Relaxed surfaces of CaCd2Sb2 (P-3m1)

Miller indices refer to the conventional cell with roughly a = 4.7 Å, c = 7.6 Å. A slab's termination, or an adsorbate's site, needn't be the most stable one. Unless it was free, the lattice is the bulk crystal's, which may come from another functional.

A (10-11) slab (4 Ca, 8 Cd and 8 Sb atoms), relaxed in r2SCAN:
20
Lattice="4.6828 0 0 2.3414 8.6324 0 0 0 27.8836" pbc="T T F"
Sb 4.683 0.243 8.096
Cd 2.341 1.8 8.074
Sb 2.341 4.523 8.714
Ca 4.683 6.742 8.732
Cd 4.683 3.202 9.753
Cd 2.341 8.62 10.977
Sb 4.683 7.084 11.836
Ca 2.341 4.824 12.088
Sb 4.683 2.579 12.526
Cd 2.341 1.069 13.198
Cd 4.683 6.67 14.686
Sb 2.341 5.16 15.357
Ca 4.683 2.915 15.795
Sb 2.341 0.654 16.048
Cd 2.341 7.751 16.907
Cd 2.341 4.536 18.131
Ca 2.341 0.997 19.152
Sb 4.683 3.216 19.17
Cd 4.683 5.939 19.809
Sb 2.341 7.496 19.788

A (0001) slab (2 Ca, 4 Cd and 4 Sb atoms), relaxed in r2SCAN:
10
Lattice="4.6828 0 0 -2.3414 4.0554 0 0 0 28.2811" pbc="T T F"
Cd 2.341 1.352 7.828
Sb 0 2.704 8.398
Ca 0 0 10.341
Sb 2.341 1.352 12.145
Cd 0 2.704 13.149
Cd 2.341 1.352 15.132
Sb 0 2.704 16.136
Ca 0 0 17.94
Sb 2.341 1.352 19.883
Cd 0 2.704 20.453

A (10-12) slab (6 Ca, 12 Cd and 12 Sb atoms), relaxed in r2SCAN:
30
Lattice="4.6828 0 0 0 11.1291 0 0 0 29.6974" pbc="T T F"
Sb 2.341 3.021 7.33
Cd 0 1.679 7.928
Ca 0 5.087 8.018
Sb 2.341 7.401 8.109
Cd 0 8.874 8.514
Sb 0 0.006 10.251
Cd 2.341 9.479 10.535
Ca 2.341 2.36 10.561
Cd 2.341 6.217 10.772
Sb 0 4.549 11.143
Sb 2.341 8.193 13.078
Cd 0 6.532 13.329
Ca 0 10.432 13.469
Cd 0 3.221 13.698
Sb 2.341 1.542 13.779
Sb 0 5.245 15.918
Cd 2.341 3.566 16
Ca 2.341 7.485 16.228
Cd 2.341 0.255 16.369
Sb 0 9.724 16.62
Sb 2.341 2.238 18.555
Cd 0 0.57 18.925
Ca 0 4.427 19.136
Cd 0 8.438 19.162
Sb 2.341 6.781 19.446
Cd 2.341 9.042 21.183
Sb 0 10.516 21.588
Ca 2.341 1.701 21.68
Cd 2.341 5.108 21.77
Sb 0 3.766 22.368

A (10-13) slab (6 Ca, 12 Cd and 12 Sb atoms), relaxed in r2SCAN:
30
Lattice="4.6828 0 0 2.3414 14.3558 0 0 0 27.6936" pbc="T T F"
Sb 2.341 1.988 7.462
Cd 4.683 0.522 7.755
Ca 4.683 3.853 8.506
Sb 2.341 6.151 9.101
Sb 2.341 12.763 9.62
Cd 4.683 7.494 9.81
Cd 4.683 11.368 9.939
Ca 2.341 0.676 10.471
Sb 4.683 2.756 11.47
Cd 2.341 4.444 11.462
Cd 2.341 7.669 11.896
Sb 4.683 9.382 11.972
Ca 2.341 11.624 12.701
Sb 4.683 13.669 13.534
Cd 4.683 0.97 13.718
Cd 4.683 4.291 13.975
Sb 2.341 5.948 14.16
Ca 4.683 7.993 14.993
Sb 2.341 10.236 15.722
Cd 4.683 11.948 15.797
Cd 2.341 0.818 16.231
Sb 4.683 2.506 16.224
Ca 2.341 4.586 17.222
Cd 2.341 8.25 17.755
Cd 2.341 12.123 17.884
Sb 4.683 6.855 18.073
Sb 4.683 13.467 18.593
Ca 4.683 1.409 19.187
Cd 4.683 4.74 19.938
Sb 2.341 3.274 20.232
